Relaxed structures: Cr3GaTiSe8

One point defect at a time was put into Cr3GaTiSe8: Cr vacancy; Ga interstitial. The perfect cell has 26 atoms. Its lattice was held, and the atoms relaxed.

Cr3GaTiSe8 (R3m), spin-polarized, relaxed in r2SCAN:
{"group": "R3m", "cell": {"a": 7.41, "c": 17.917}, "sites": [["Cr", "9b", 0.1747, 0.3494, 0.2094], ["Ga", "3a", 0, 0, 0.0004], ["Se", "3a", 0, 0, 0.1357], ["Se", "3a", 0, 0, 0.6218], ["Se", "9b", 0.0016, 0.5008, 0.1311], ["Se", "9b", 0.1804, 0.3607, 0.9585], ["Ti", "3a", 0, 0, 0.4002]]}

Cr3GaTiSe8 (R3m), spin-polarized, relaxed in PBEsol:
{"group": "R3m", "cell": {"a": 7.293, "c": 17.572}, "sites": [["Cr", "9b", 0.1756, 0.3512, 0.2084], ["Ga", "3a", 0, 0, 0.9987], ["Se", "3a", 0, 0, 0.1364], ["Se", "3a", 0, 0, 0.6228], ["Se", "9b", 0.1702, 0.3403, 0.4653], ["Se", "9b", 0.1835, 0.367, 0.958], ["Ti", "3a", 0, 0, 0.4019]]}

A neutral Cr vacancy in Cr3GaTiSe8 (R3m), 26-atom cell, spin-polarized, relaxed in r2SCAN:
25
Lattice="3.7051 -6.4173 0 7.4101 0 0 0 4.2782 11.9447" pbc="T T T"
Se 9.148 -5.281 0.721
Se 5.723 -5.27 0.764
Se 7.425 -2.321 0.764
Se 3.718 -2.147 0.798
Cr 5.475 -3.161 2.241
Cr 9.372 -3.179 2.222
Cr 3.734 -0.11 2.222
Se 7.424 -4.286 3.516
Se 3.718 -4.258 3.642
Se 1.882 -1.087 3.625
Se 5.546 -1.09 3.642
Ti 3.689 -2.13 4.884
Ga 3.831 2.067 5.951
Se 5.459 -3.152 6.712
Se 9.406 -3.091 6.738
Se 3.674 -0.183 6.738
Se 7.224 0.108 6.739
Cr 5.657 -1.014 8.176
Cr 7.412 2.025 8.176
Se 3.731 -2.154 9.493
Se 7.371 -2.052 9.566
Se 1.758 1.06 9.566
Se 5.536 1.082 9.578
Ti 7.363 0.027 10.778
Ga 0.058 4.245 11.876

A neutral Cr vacancy in Cr3GaTiSe8 (R3m), 26-atom cell, spin-polarized, relaxed in PBEsol:
25
Lattice="3.6467 -6.3162 0 7.2934 0 0 0 4.2108 11.7145" pbc="T T T"
Se 8.988 -5.189 0.71
Se 3.654 -2.109 0.746
Se 5.659 -5.158 0.765
Se 7.297 -2.322 0.765
Cr 5.352 -3.09 2.232
Cr 9.247 -3.123 2.191
Cr 3.681 -0.13 2.191
Se 7.305 -4.217 3.42
Se 1.813 -1.047 3.533
Se 3.652 -4.241 3.577
Se 5.499 -1.042 3.577
Ti 3.624 -2.092 4.787
Ga 3.793 2.021 5.867
Se 5.37 -3.1 6.596
Se 7.045 0.143 6.564
Se 9.288 -3.006 6.654
Se 3.601 -0.224 6.654
Cr 5.625 -1.004 8.037
Cr 7.329 1.947 8.037
Se 3.618 -2.089 9.236
Se 7.221 -2.095 9.388
Se 1.779 1.11 9.388
Se 5.426 1.078 9.373
Ti 7.266 0.016 10.532
Ga 0.072 4.169 11.626

A neutral Ga interstitial in Cr3GaTiSe8 (R3m), 26-atom cell, spin-polarized, relaxed in r2SCAN:
27
Lattice="3.7051 -6.4173 0 7.4101 0 0 0 4.2782 11.9447" pbc="T T T"
Ga 7.41 -0.017 0.017
Se 5.695 -5.233 0.679
Se 9.125 -5.233 0.679
Se 7.41 -2.329 0.739
Se 3.705 -2.168 0.759
Cr 3.705 -0.049 2.055
Cr 5.454 -3.189 2.19
Cr 9.366 -3.189 2.19
Se 7.41 -4.325 3.498
Se 1.986 -1.085 3.545
Se 5.424 -1.085 3.545
Se 3.705 -4.324 3.595
Ti 3.705 -2.287 4.971
Ga 7.41 -1.616 4.967
Ga 7.41 -4.284 5.948
Se 3.705 -0.195 6.749
Se 5.412 -3.164 6.797
Se 9.408 -3.164 6.797
Se 7.41 0.04 6.861
Cr 5.623 -1.027 8.244
Cr 9.198 -1.027 8.244
Cr 7.41 2.085 8.296
Se 3.705 -2.122 9.54
Se 7.41 -2.135 9.62
Se 1.865 1.069 9.622
Se 5.545 1.069 9.622
Ti 7.41 0.008 10.748

A neutral Ga interstitial in Cr3GaTiSe8 (R3m), 26-atom cell, spin-polarized, relaxed in PBEsol:
27
Lattice="3.6467 -6.3162 0 7.2934 0 0 0 4.2108 11.7145" pbc="T T T"
Ga 7.293 -0.022 0.063
Se 5.646 -5.134 0.69
Se 8.941 -5.134 0.69
Se 7.293 -2.341 0.743
Se 3.647 -2.127 0.726
Cr 3.647 -0.068 2.062
Cr 5.36 -3.13 2.168
Cr 9.227 -3.13 2.168
Se 7.293 -4.243 3.445
Se 1.857 -1.016 3.444
Se 5.437 -1.016 3.444
Se 3.647 -4.304 3.514
Ti 3.647 -2.181 4.666
Ga 7.293 -1.686 5.012
Ga 3.647 1.989 5.9
Se 5.297 -3.076 6.615
Se 9.29 -3.076 6.615
Se 3.647 -0.311 6.614
Se 7.293 0.089 6.741
Cr 5.554 -1.007 8.113
Cr 9.032 -1.007 8.113
Cr 7.293 2.077 8.158
Se 7.293 -2.157 9.422
Se 3.647 -2.075 9.359
Se 1.884 1.09 9.409
Se 5.41 1.09 9.409
Ti 7.293 0.015 10.506
